Relaxed crystal structures

Rb2MgSe2 (Ibam), relaxed in r2SCAN+rVV10:
{"group": "Ibam", "cell": {"a": 7.32, "b": 13.664, "c": 6.627}, "sites": [["Rb", "8j", 0.1586, 0.3523, 0], ["Mg", "4a", 0, 0, 0.25], ["Se", "8j", 0.1913, 0.1028, 0]]}

Rb2PtSe2 (Immm), relaxed in r2SCAN+rVV10:
{"group": "Immm", "cell": {"a": 10.06, "b": 7.549, "c": 3.78}, "sites": [["Pt", "2a", 0, 0, 0], ["Se", "4h", 0, 0.215, 0.5], ["Rb", "4f", 0.303, 0, 0.5]]}

RbAuSe2 (P4/mbm), relaxed in r2SCAN+rVV10:
{"group": "P4/mbm", "cell": {"a": 7.892, "c": 3.706}, "sites": [["Rb", "2a", 0, 0, 0], ["Au", "2d", 0, 0.5, 0], ["Se", "4h", 0.1489, 0.6489, 0.5]]}

RbTaSe3 (Cmc21), relaxed in r2SCAN+rVV10:
{"group": "Cmc2_1", "cell": {"a": 7.36, "b": 12.612, "c": 6.116}, "sites": [["Rb", "4a", 0, 0.341, 0.75], ["Ta", "4a", 0, -0.0262, 0.0276], ["Se", "4a", 0, 0.1598, 0.2279], ["Se", "8b", 0.2446, -0.0877, 0.2611]]}

RbPaSe3 (I4/mcm), relaxed in r2SCAN+rVV10:
{"group": "I4/mcm", "cell": {"a": 7.632, "c": 11.015}, "sites": [["Rb", "4b", 0, 0.5, 0.25], ["Pa", "4c", 0, 0, 0], ["Se", "4a", 0, 0, 0.25], ["Se", "8h", 0.2054, 0.7054, 0]]}

RbTlSe2 (I4/mcm), relaxed in r2SCAN+rVV10:
{"group": "I4/mcm", "cell": {"a": 8.257, "c": 7.157}, "sites": [["Rb", "4a", 0, 0, 0.25], ["Tl", "4b", 0, 0.5, 0.25], ["Se", "8h", 0.1725, 0.6725, 0]]}

RbTlSe2 (R-3m), relaxed in r2SCAN+rVV10:
{"group": "R-3m", "cell": {"a": 4.191, "c": 23.646}, "sites": [["Rb", "3a", 0, 0, 0], ["Tl", "3b", 0, 0, 0.5], ["Se", "6c", 0, 0, 0.232]]}

RbTlSe2 (I-42d), relaxed in r2SCAN+rVV10:
{"group": "I-42d", "cell": {"a": 7.903, "c": 8.727}, "sites": [["Tl", "4a", 0, 0, 0], ["Rb", "4b", 0, 0, 0.5], ["Se", "8d", 0.1771, 0.25, 0.125]]}
